Relaxed structures: P4/nmm PbClF(001) on Fm-3m MgO(100)

1 cell of PbClF(001) on 2 of MgO(100), with [010] along [001]; the film is strained by +2.4% and +2.4% in the plane and −2.9% along its normal. The learned potential PET-MAD placed the film on the substrate, for up to three pairs of terminations. DFT then relaxed up to 6 Å on each side of the interface, with the rest of the substrate held and the rest of the film rigid, and the same atoms of each slab alone.

The strained slab of P4/nmm PbClF(001) alone (6 Cl, 6 F and 6 Pb atoms), relaxed in r2SCAN+rVV10:
18
Lattice="2.9591 2.9591 0 -2.9591 2.9591 0 0 0 32" pbc="T T F"
Cl -2.531 2.828 6.554
Pb 0.42 3.021 7.59
F -1.072 1.413 9.027
F -1.042 4.371 9.027
Pb -2.538 2.927 10.457
Cl 0.423 2.892 11.474
Cl -2.534 2.893 13.578
Pb 0.423 2.893 14.585
F -1.056 1.411 16.015
F -1.058 4.371 16.017
Pb -2.535 2.896 17.448
Cl 0.423 2.892 18.458
Cl -2.534 2.893 20.562
Pb 0.42 2.896 21.592
F -1.053 1.414 23.019
F -1.059 4.371 23.022
Pb -2.555 2.9 24.462
Cl 0.428 2.904 25.492
